Relaxed surfaces of AuPdRhIn2 (Cmmm)

Miller indices refer to the conventional cell with roughly a = 21.5 Å, b = 4.2 Å, c = 3.7 Å. A slab's termination, or an adsorbate's site, needn't be the most stable one. Unless it was free, the lattice is the bulk crystal's, which may come from another functional.

A (511) slab (10 Au, 20 In, 10 Pd and 10 Rh atoms), relaxed in r2SCAN+rVV10 with the first 10 atoms held:
50
Lattice="5.6157 0 0 -2.198 12.8324 0 0 0 23.7698" pbc="T T F"
In 4.371 1.022 11.866
Rh 1.563 1.095 11.914
In 2.808 3.568 11.854
Pd 0 3.664 11.916
Pd 4.053 6.135 11.854
In 1.245 6.231 11.916
Rh 2.49 8.705 11.856
In -0.318 8.778 11.903
Au -1.88 11.316 11.885
Au 0.928 11.316 11.885
In 3.703 3.905 7.028
In 1.957 6.47 7.013
In -1.355 11.706 6.99
Au 2.348 1.385 7.095
Au 5.142 1.436 7.098
In 0.348 9.162 7.056
Pd -0.84 6.579 7.339
Pd 3.14 9.057 7.283
Rh 0.876 4.005 7.39
Rh 1.511 11.611 7.408
In 1.25 2.459 9.508
In -0.362 5.034 9.522
Pd 0.869 7.623 9.531
Rh -0.706 10.213 9.496
Au 3.329 12.761 9.501
Au 2.697 0.019 9.58
Rh 4.076 2.563 9.619
Pd 2.482 5.16 9.578
In 3.684 7.71 9.558
In 2.06 10.208 9.575
In 0.369 2.09 14.211
Pd 3.184 2.177 14.238
Pd 1.571 4.64 14.192
In 4.415 4.765 14.248
Rh -0.023 7.237 14.15
Au 1.356 9.781 14.19
In -0.205 12.424 14.194
In 2.803 7.341 14.261
Au -1.474 9.871 14.269
Rh 2.561 12.419 14.274
Pd 4.892 3.22 16.431
Rh 3.177 5.795 16.38
Rh 0.344 11.021 16.362
Pd 0.913 0.743 16.487
In 3.705 0.638 16.714
In 0.35 5.895 16.742
Au -1.089 8.364 16.672
Au 1.705 8.415 16.675
In 2.096 3.33 16.757
In 3.21 10.926 16.779

A (100) slab (2 Au, 4 In, 2 Pd and 2 Rh atoms), relaxed in r2SCAN+rVV10:
10
Lattice="3.7396 0 0 0 4.1895 0 0 0 23.0708" pbc="T T F"
In 1.87 2.095 7.099
Pd 0 0 7.302
In 1.87 0 9.366
Rh 0 2.095 9.377
Au 0 0 11.535
Au 1.87 2.095 11.535
In 1.87 0 13.705
Rh 0 2.095 13.693
Pd 0 0 15.769
In 1.87 2.095 15.972

A (311) slab (8 Au, 16 In, 8 Pd and 8 Rh atoms), relaxed in r2SCAN+rVV10 with the first 16 atoms held:
40
Lattice="5.6157 0 0 0.9275 11.5559 0 0 0 24.2548" pbc="T T F"
In 2.808 3.962 10.29
Pd 5.616 4.069 10.332
In 4.371 1.471 10.819
Rh 1.563 1.552 10.85
Au 1.245 10.546 11.351
Au 4.053 10.546 11.351
Rh 5.616 7.983 11.852
In 2.808 8.064 11.884
Pd 1.563 5.466 12.371
In 4.371 5.573 12.412
In 0.318 2.952 12.891
Pd 3.125 3.059 12.932
In 1.88 0.461 13.419
Rh 4.688 0.542 13.451
Au 1.563 9.535 13.952
Au 4.371 9.535 13.952
In 3.093 7.437 7.259
Pd 5.956 7.197 7.426
In 4.922 4.764 7.517
Pd 2.145 4.899 7.871
In 1.201 2.334 8.065
Rh 3.988 2.462 8.408
Au 3.682 11.519 8.635
Au 6.521 11.507 8.671
In 5.147 9.132 9.105
Rh 2.369 9.011 9.323
Pd 4.005 6.492 9.8
In 1.167 6.568 9.852
Rh 3.027 6.991 14.377
In 5.859 7.13 14.409
Pd 4.766 4.513 14.981
In 1.969 4.566 15.162
Pd 0.861 2.098 15.41
In 3.682 2.069 15.643
Rh 3.524 11.223 15.842
In 6.427 11.227 16.233
Au 2.273 8.773 16.603
Au 5.047 8.879 16.657
Rh 0.913 6.378 16.753
In 3.805 6.356 17.003

A (110) slab (12 Au, 24 In, 12 Pd and 12 Rh atoms), relaxed in r2SCAN+rVV10:
60
Lattice="7.4792 0 0 0 10.9733 0 0 0 26.6774" pbc="T T F"
Au 0 0.082 7.718
In 1.934 9.024 7.71
In 5.545 9.024 7.71
In 1.727 4.688 8.088
In 5.752 4.688 8.088
Pd 0 6.904 8.12
Pd 3.74 6.855 8.129
Rh 3.74 3.044 8.749
Au 2.314 0.699 8.876
Au 5.165 0.699 8.876
Rh 0 2.639 8.867
Rh 3.74 9.332 9.817
Rh 0 9.288 9.853
In 1.868 7.252 10.078
In 5.611 7.252 10.078
Pd 0 5.161 10.439
Pd 3.74 5.237 10.465
In 1.897 2.97 10.729
In 5.582 2.97 10.729
Au 0 0.854 11.132
Au 3.74 0.86 11.304
In 1.865 9.789 11.77
In 5.614 9.789 11.77
Pd 0 7.523 12.16
Pd 3.74 7.552 12.166
In 1.87 5.373 12.504
In 5.609 5.373 12.504
Rh 0 3.347 12.785
Rh 3.74 3.353 12.821
Au 1.87 1.2 13.339
Au 5.609 1.2 13.339
Rh 0 10.019 13.856
Rh 3.74 10.026 13.892
In 1.869 7.999 14.173
In 5.61 7.999 14.173
Pd 0 5.82 14.512
Pd 3.74 5.85 14.518
In 1.874 3.584 14.908
In 5.605 3.584 14.908
Au 0 1.539 15.373
Au 3.74 1.545 15.545
In 1.842 10.403 15.948
In 5.637 10.403 15.948
Pd 0 8.135 16.212
Pd 3.74 8.212 16.238
In 1.871 6.121 16.6
In 5.608 6.121 16.6
Rh 3.74 4.085 16.824
Rh 0 4.041 16.861
Au 1.425 1.701 17.801
Au 6.054 1.701 17.801
Rh 3.74 10.734 17.811
Rh 0 10.329 17.929
Pd 0 6.518 18.549
Pd 3.74 6.469 18.557
In 2.013 8.685 18.589
In 5.467 8.685 18.589
Au 3.74 2.318 18.959
In 1.805 4.348 18.967
In 5.674 4.348 18.967

A (511) slab with H added as an adsorbate (8 Au, 1 H, 16 In, 8 Pd and 8 Rh atoms), relaxed in RPBE with the first 20 atoms held:
41
Lattice="5.7447 0 0 -2.2915 13.1734 0 0 0 21.6059" pbc="T T F"
Au 5.358 1.522 5.848
In 3.86 4.047 5.76
In 2.061 6.68 5.757
In 0.426 9.454 5.799
In -1.332 12.073 5.765
Au 2.493 1.471 5.869
Pd 3.281 9.332 6.025
Rh 0.95 4.162 6.15
Pd -0.804 6.814 6.086
Rh 1.622 11.944 6.129
In 1.265 2.6 8.332
In -0.342 5.214 8.318
Pd 0.923 7.849 8.319
Rh -0.684 10.487 8.321
Au 0 0 8.354
Au 2.872 0 8.354
Rh 4.137 2.686 8.387
Pd 2.53 5.324 8.389
In 3.795 7.96 8.39
In 2.188 10.573 8.376
Rh 2.541 9.033 10.606
In 3.014 3.737 10.72
Pd 0.153 3.845 10.743
Pd 4.225 6.378 10.738
In -0.314 9.159 10.748
Au -1.807 11.634 10.723
Rh 1.784 1.161 10.779
In 4.712 1.177 10.752
In 1.376 6.496 10.761
Au 1.043 11.742 10.789
Rh 0.293 7.735 12.937
Pd 2.134 5.051 13.019
Rh 3.325 13.061 13.021
Pd 3.86 2.567 13.097
In 0.962 2.429 13.335
In 3.159 7.783 13.255
Au 1.728 10.299 13.29
In -0.723 5.182 13.361
Au -1.081 10.346 13.378
In 0.493 13.033 13.356
H 3.247 11.548 13.915
